Relaxed surfaces of SPt8Si3 (P4/nmm)

Miller indices refer to the conventional cell with roughly a = 5.5 Å, c = 12.8 Å. A slab's termination, or an adsorbate's site, needn't be the most stable one. Unless it was free, the lattice is the bulk crystal's, which may come from another functional.

A (001) slab (16 Pt, 2 S and 6 Si atoms), relaxed in r2SCAN:
24
Lattice="5.5154 0 0 0 5.5154 0 0 0 25.8512" pbc="T T F"
S 1.379 1.379 7.113
Pt 2.774 2.774 8.418
Pt 5.499 2.774 8.418
Pt 2.774 5.499 8.418
Pt 5.499 5.499 8.418
Si 4.137 1.379 9.88
Si 1.379 4.137 9.88
Pt 0.001 0.001 11.434
Pt 2.756 0.001 11.434
Pt 0.001 2.756 11.434
Pt 2.756 2.756 11.434
Si 1.379 1.379 12.92
Si 4.137 4.137 12.931
Pt 2.759 2.759 14.418
Pt 5.514 2.759 14.418
Pt 2.759 5.514 14.418
Pt 5.514 5.514 14.418
Si 4.137 1.379 15.971
Si 1.379 4.137 15.971
Pt 0.017 0.017 17.433
Pt 2.741 0.017 17.433
Pt 0.017 2.741 17.433
Pt 2.741 2.741 17.433
S 4.137 4.137 18.738

A (001) slab with H added as an adsorbate (1 H, 16 Pt, 2 S and 6 Si atoms), relaxed in r2SCAN with the first 17 atoms held:
25
Lattice="5.5154 0 0 0 5.5154 0 0 0 25.8512" pbc="T T F"
S 1.379 1.379 5.863
Pt 2.774 2.774 7.168
Pt 5.499 2.774 7.168
Pt 2.774 5.499 7.168
Pt 5.499 5.499 7.168
Si 4.137 1.379 8.63
Si 1.379 4.137 8.63
Pt 0.001 0.001 10.184
Pt 2.756 0.001 10.184
Pt 0.001 2.756 10.184
Pt 2.756 2.756 10.184
Si 1.379 1.379 11.67
Si 4.137 4.137 11.681
Pt 2.759 2.759 13.168
Pt 5.514 2.759 13.168
Pt 2.759 5.514 13.168
Pt 5.514 5.514 13.168
Si 4.137 1.379 14.703
Si 1.379 4.137 14.703
Pt 2.761 2.761 16.197
Pt 5.514 2.761 16.198
Pt 2.761 5.514 16.198
Pt 5.514 5.514 16.199
H 1.372 1.372 16.442
S 4.137 4.137 17.576

A (001) slab with H added as an adsorbate (1 H, 16 Pt, 2 S and 6 Si atoms), relaxed in r2SCAN with the first 17 atoms held:
25
Lattice="5.5154 0 0 0 5.5154 0 0 0 25.8512" pbc="T T F"
S 1.379 1.379 5.863
Pt 2.774 2.774 7.168
Pt 5.499 2.774 7.168
Pt 2.774 5.499 7.168
Pt 5.499 5.499 7.168
Si 4.137 1.379 8.63
Si 1.379 4.137 8.63
Pt 0.001 0.001 10.184
Pt 2.756 0.001 10.184
Pt 0.001 2.756 10.184
Pt 2.756 2.756 10.184
Si 1.379 1.379 11.67
Si 4.137 4.137 11.681
Pt 2.759 2.759 13.168
Pt 5.514 2.759 13.168
Pt 2.759 5.514 13.168
Pt 5.514 5.514 13.168
Si 4.137 1.411 14.691
Si 1.379 4.153 14.704
Pt 2.771 0.029 16.196
Pt 5.502 0.029 16.196
Pt 0.007 2.766 16.155
Pt 2.75 2.766 16.155
H 1.379 0.508 17.14
S 4.137 4.071 17.549

A (001) slab with S added as an adsorbate (16 Pt, 3 S and 6 Si atoms), relaxed in r2SCAN with the first 17 atoms held:
25
Lattice="5.5154 0 0 0 5.5154 0 0 0 25.8512" pbc="T T F"
S 1.379 1.379 5.863
Pt 2.774 2.774 7.168
Pt 5.499 2.774 7.168
Pt 2.774 5.499 7.168
Pt 5.499 5.499 7.168
Si 4.137 1.379 8.63
Si 1.379 4.137 8.63
Pt 0.001 0.001 10.184
Pt 2.756 0.001 10.184
Pt 0.001 2.756 10.184
Pt 2.756 2.756 10.184
Si 1.379 1.379 11.67
Si 4.137 4.137 11.681
Pt 2.759 2.759 13.168
Pt 5.514 2.759 13.168
Pt 2.759 5.514 13.168
Pt 5.514 5.514 13.168
Si 4.137 1.379 14.66
Si 1.379 4.137 14.66
Pt 0 0 16.167
Pt 2.758 0 16.167
Pt 0 2.758 16.167
Pt 2.758 2.758 16.167
S 1.379 1.379 17.605
S 4.137 4.137 17.593

A (001) slab (16 Pt, 2 S and 6 Si atoms), relaxed in HSE06+D4 with the first 17 atoms held:
24
Lattice="5.5154 0 0 0 5.5154 0 0 0 25.8512" pbc="T T F"
S 1.379 1.379 5.863
Pt 2.774 2.774 7.168
Pt 5.499 2.774 7.168
Pt 2.774 5.499 7.168
Pt 5.499 5.499 7.168
Si 4.137 1.379 8.63
Si 1.379 4.137 8.63
Pt 0.001 0.001 10.184
Pt 2.756 0.001 10.184
Pt 0.001 2.756 10.184
Pt 2.756 2.756 10.184
Si 1.379 1.379 11.67
Si 4.137 4.137 11.681
Pt 2.759 2.759 13.168
Pt 5.514 2.759 13.168
Pt 2.759 5.514 13.168
Pt 5.514 5.514 13.168
Si 4.137 1.379 14.693
Si 1.379 4.137 14.693
Pt 0.017 0.017 16.141
Pt 2.741 0.017 16.141
Pt 0.017 2.741 16.141
Pt 2.741 2.741 16.141
S 4.137 4.137 17.394

A (001) slab with H added as an adsorbate (1 H, 16 Pt, 2 S and 6 Si atoms), relaxed in HSE06+D4 with the first 17 atoms held:
25
Lattice="5.5154 0 0 0 5.5154 0 0 0 25.8512" pbc="T T F"
S 1.379 1.379 5.863
Pt 2.774 2.774 7.168
Pt 5.499 2.774 7.168
Pt 2.774 5.499 7.168
Pt 5.499 5.499 7.168
Si 4.137 1.379 8.63
Si 1.379 4.137 8.63
Pt 0.001 0.001 10.184
Pt 2.756 0.001 10.184
Pt 0.001 2.756 10.184
Pt 2.756 2.756 10.184
Si 1.379 1.379 11.67
Si 4.137 4.137 11.681
Pt 2.759 2.759 13.168
Pt 5.514 2.759 13.168
Pt 2.759 5.514 13.168
Pt 5.514 5.514 13.168
Si 4.137 1.379 14.668
Si 1.379 4.137 14.668
Pt 2.762 2.762 16.139
Pt 5.511 2.762 16.14
Pt 2.762 5.511 16.14
Pt 5.512 5.512 16.139
H 1.378 1.378 16.421
S 4.137 4.137 17.488

A (001) slab with S added as an adsorbate (16 Pt, 3 S and 6 Si atoms), relaxed in HSE06+D4 with the first 17 atoms held:
25
Lattice="5.5154 0 0 0 5.5154 0 0 0 25.8512" pbc="T T F"
S 1.379 1.379 5.863
Pt 2.774 2.774 7.168
Pt 5.499 2.774 7.168
Pt 2.774 5.499 7.168
Pt 5.499 5.499 7.168
Si 4.137 1.379 8.63
Si 1.379 4.137 8.63
Pt 0.001 0.001 10.184
Pt 2.756 0.001 10.184
Pt 0.001 2.756 10.184
Pt 2.756 2.756 10.184
Si 1.379 1.379 11.67
Si 4.137 4.137 11.681
Pt 2.759 2.759 13.168
Pt 5.514 2.759 13.168
Pt 2.759 5.514 13.168
Pt 5.514 5.514 13.168
Si 4.137 1.379 14.629
Si 1.379 4.137 14.629
Pt 0 0 16.109
Pt 2.758 0 16.109
Pt 0 2.758 16.109
Pt 2.758 2.758 16.109
S 1.379 1.379 17.513
S 4.137 4.137 17.493
